Relaxed structures: Im-3m Ta(111) on P63/mmc K3Sb(10-10)

7 cells of Ta(111) on 2 of K3Sb(10-10), with [12-3] along [1-210]; the film is strained by +0.2% and −2.1% in the plane and +1.1% along its normal. The learned potential PET-MAD placed the film on the substrate, for up to three pairs of terminations. DFT then relaxed up to 6 Å on each side of the interface, with the rest of the substrate held and the rest of the film rigid, and the same atoms of each slab alone.

The interface (K60Sb20Ta91), relaxed in r2SCAN+rVV10:
171
Lattice="-12.0602 0 0 -6.0301 -10.6928 0 0 0 51.2" pbc="T T F"
K -9.04 -2.664 6.722
K -3.01 -2.664 6.722
K -12.061 -9.87 8.468
K -6.031 -9.87 8.468
K -12.063 -6.168 8.466
K -6.033 -6.168 8.466
Sb -12.058 -2.67 8.556
Sb -6.028 -2.67 8.556
Sb -15.078 -8.021 10.051
Sb -9.048 -8.021 10.051
K -9.053 -4.459 10.239
K -3.023 -4.459 10.239
K -9.048 -0.891 10.244
K -3.018 -0.891 10.244
K -12.061 -8.022 11.894
K -6.031 -8.022 11.894
K -12.06 -2.68 12.016
K -6.03 -2.68 12.016
K -15.075 -9.805 13.704
K -9.045 -9.805 13.704
K -15.075 -6.234 13.704
K -9.045 -6.234 13.704
Sb -9.045 -2.673 13.704
Sb -3.015 -2.673 13.704
Sb -12.06 -8.02 15.445
Sb -6.03 -8.02 15.445
K -12.06 -4.459 15.445
K -6.03 -4.459 15.445
K -12.06 -0.888 15.445
K -6.03 -0.888 15.445
K -15.075 -8.02 17.186
K -9.045 -8.02 17.186
K -9.045 -2.673 17.186
K -3.015 -2.673 17.186
K -12.06 -9.805 18.926
K -6.03 -9.805 18.926
K -12.06 -6.234 18.926
K -6.03 -6.234 18.926
Sb -12.06 -2.673 18.926
Sb -6.03 -2.673 18.926
Sb -15.075 -8.02 20.667
Sb -9.045 -8.02 20.667
K -9.045 -4.459 20.667
K -3.015 -4.459 20.667
K -9.045 -0.888 20.667
K -3.015 -0.888 20.667
K -12.06 -8.02 22.408
K -6.03 -8.02 22.408
K -12.06 -2.673 22.408
K -6.03 -2.673 22.408
K -15.075 -9.805 24.148
K -9.045 -9.805 24.148
K -15.075 -6.234 24.148
K -9.045 -6.234 24.148
Sb -9.045 -2.673 24.148
Sb -3.015 -2.673 24.148
Sb -12.06 -8.02 25.889
Sb -6.03 -8.02 25.889
K -12.06 -4.459 25.889
K -6.03 -4.459 25.889
K -12.06 -0.888 25.889
K -6.03 -0.888 25.889
K -3.112 -1.695 27.368
K -15.209 -9.107 27.746
K -8.863 -7.255 27.743
K -9.11 -2.747 27.696
K -14.625 -5.507 28.006
Sb -12.446 -2.779 28.864
Sb -5.84 -2.755 29.121
K -11.787 -8.851 29.227
K -6.167 -9.591 30.094
K -5.514 -6.112 30.446
K -3.339 -0.411 30.733
K -12.034 -5.714 31.06
K -8.25 -4.326 31.09
K -3.078 -3.576 31.19
Sb -14.674 -8.102 31.317
K -7.125 -0.492 31.31
Sb -9.1 -7.651 31.364
K -11.001 -1.695 31.499
Ta -15.596 -10.137 33.514
Ta -10.994 -8.943 33.466
Ta -7 -7.508 33.501
Ta -14.819 -6.025 33.517
Ta -6.028 -2.864 33.532
Ta -10.381 -4.182 33.713
Ta -1.732 -1.317 33.695
Ta -13.715 -8.389 34.124
Ta -9.515 -6.824 34.16
Ta -6.075 -9.947 34.343
Ta -5.258 -5.37 34.312
Ta -8.627 -2.189 34.335
Ta -4.366 -0.768 34.325
Ta -12.996 -3.864 34.374
Ta -8.664 -9.406 35.128
Ta -16.419 -7.872 35.117
Ta -12.099 -6.355 35.105
Ta -7.807 -4.808 35.11
Ta -3.521 -3.317 35.124
Ta -6.929 -0.207 35.108
Ta -11.24 -1.753 35.179
Ta -15.536 -10.387 36.199
Ta -11.245 -8.881 36.156
Ta -6.972 -7.366 36.193
Ta -14.694 -5.858 36.189
Ta -6.087 -2.791 36.205
Ta -10.385 -4.298 36.264
Ta -1.777 -1.274 36.269
Ta -6.072 -9.899 37.135
Ta -13.805 -8.379 37.115
Ta -9.53 -6.856 37.132
Ta -5.226 -5.339 37.108
Ta -8.653 -2.248 37.131
Ta -4.373 -0.736 37.123
Ta -12.987 -3.825 37.154
Ta -8.67 -9.401 38.091
Ta -16.404 -7.883 38.087
Ta -12.108 -6.371 38.095
Ta -7.8 -4.832 38.087
Ta -3.508 -3.304 38.081
Ta -11.241 -1.766 38.107
Ta -6.942 -0.241 38.089
Ta -15.554 -10.431 39.056
Ta -11.247 -8.903 39.056
Ta -6.94 -7.376 39.056
Ta -14.693 -5.848 39.056
Ta -10.386 -4.321 39.056
Ta -6.079 -2.793 39.056
Ta -1.771 -1.266 39.056
Ta -6.083 -9.919 40.016
Ta -13.835 -8.391 40.016
Ta -9.528 -6.864 40.016
Ta -5.221 -5.336 40.016
Ta -12.974 -3.809 40.016
Ta -8.667 -2.281 40.016
Ta -4.36 -0.754 40.016
Ta -8.669 -9.409 40.99
Ta -16.422 -7.882 40.99
Ta -12.115 -6.354 40.99
Ta -7.807 -4.826 40.99
Ta -3.5 -3.299 40.99
Ta -11.253 -1.771 40.99
Ta -6.946 -0.244 40.99
Ta -15.564 -10.423 41.898
Ta -11.257 -8.896 41.898
Ta -6.95 -7.368 41.898
Ta -14.703 -5.841 41.898
Ta -10.396 -4.313 41.898
Ta -6.088 -2.786 41.898
Ta -1.781 -1.258 41.898
Ta -6.09 -9.916 43.013
Ta -13.843 -8.389 43.013
Ta -9.536 -6.862 43.013
Ta -5.229 -5.334 43.013
Ta -12.982 -3.806 43.013
Ta -8.674 -2.279 43.013
Ta -4.367 -0.751 43.013
Ta -8.681 -9.407 43.771
Ta -16.434 -7.88 43.771
Ta -12.127 -6.352 43.771
Ta -7.819 -4.825 43.771
Ta -3.512 -3.297 43.771
Ta -11.265 -1.77 43.771
Ta -6.958 -0.242 43.771
Ta -15.58 -10.417 44.528
Ta -11.273 -8.889 44.528
Ta -6.966 -7.362 44.528
Ta -14.718 -5.834 44.528
Ta -10.411 -4.307 44.528
Ta -6.104 -2.779 44.528
Ta -1.797 -1.252 44.528

The strained slab of Im-3m Ta(111) alone (Ta91), relaxed in r2SCAN+rVV10:
91
Lattice="-12.0602 0 0 -6.0301 -10.6928 0 0 0 24" pbc="T T F"
Ta -15.527 -10.412 6.534
Ta -11.22 -8.885 6.534
Ta -6.913 -7.357 6.534
Ta -14.666 -5.83 6.534
Ta -10.359 -4.302 6.534
Ta -6.051 -2.775 6.534
Ta -1.744 -1.247 6.534
Ta -6.065 -9.891 7.267
Ta -13.818 -8.363 7.267
Ta -9.511 -6.836 7.267
Ta -5.204 -5.308 7.267
Ta -12.957 -3.781 7.267
Ta -8.649 -2.253 7.267
Ta -4.342 -0.726 7.267
Ta -8.662 -9.372 8.057
Ta -16.415 -7.844 8.057
Ta -12.108 -6.317 8.057
Ta -7.801 -4.789 8.057
Ta -3.494 -3.262 8.057
Ta -11.246 -1.734 8.057
Ta -6.939 -0.206 8.057
Ta -15.562 -10.392 9.166
Ta -11.255 -8.865 9.166
Ta -6.948 -7.337 9.166
Ta -14.7 -5.809 9.166
Ta -10.393 -4.282 9.166
Ta -6.086 -2.754 9.166
Ta -1.779 -1.227 9.166
Ta -6.083 -9.878 10.063
Ta -13.836 -8.35 10.063
Ta -9.529 -6.823 10.063
Ta -5.222 -5.295 10.063
Ta -12.975 -3.768 10.063
Ta -8.668 -2.24 10.063
Ta -4.36 -0.713 10.063
Ta -8.671 -9.38 11.017
Ta -16.424 -7.853 11.017
Ta -12.117 -6.325 11.017
Ta -7.81 -4.798 11.017
Ta -3.503 -3.27 11.017
Ta -11.255 -1.743 11.017
Ta -6.948 -0.215 11.017
Ta -15.562 -10.405 11.996
Ta -11.255 -8.877 11.996
Ta -6.947 -7.35 11.996
Ta -14.7 -5.822 11.996
Ta -10.393 -4.295 11.996
Ta -6.086 -2.767 11.996
Ta -1.779 -1.24 11.996
Ta -6.09 -9.893 12.955
Ta -13.843 -8.366 12.955
Ta -9.536 -6.838 12.955
Ta -5.229 -5.31 12.955
Ta -12.982 -3.783 12.955
Ta -8.674 -2.255 12.955
Ta -4.367 -0.728 12.955
Ta -8.676 -9.383 13.929
Ta -16.429 -7.856 13.929
Ta -12.122 -6.328 13.929
Ta -7.815 -4.801 13.929
Ta -3.508 -3.273 13.929
Ta -11.261 -1.746 13.929
Ta -6.953 -0.218 13.929
Ta -15.572 -10.398 14.837
Ta -11.264 -8.87 14.837
Ta -6.957 -7.343 14.837
Ta -14.71 -5.815 14.837
Ta -10.403 -4.287 14.837
Ta -6.096 -2.76 14.837
Ta -1.789 -1.232 14.837
Ta -6.098 -9.891 15.952
Ta -13.851 -8.363 15.952
Ta -9.543 -6.836 15.952
Ta -5.236 -5.308 15.952
Ta -12.989 -3.781 15.952
Ta -8.682 -2.253 15.952
Ta -4.375 -0.726 15.952
Ta -8.688 -9.382 16.71
Ta -16.441 -7.854 16.71
Ta -12.134 -6.327 16.71
Ta -7.827 -4.799 16.71
Ta -3.52 -3.271 16.71
Ta -11.273 -1.744 16.71
Ta -6.965 -0.216 16.71
Ta -15.587 -10.391 17.467
Ta -11.28 -8.864 17.467
Ta -6.973 -7.336 17.467
Ta -14.726 -5.808 17.467
Ta -10.419 -4.281 17.467
Ta -6.111 -2.753 17.467
Ta -1.804 -1.226 17.467
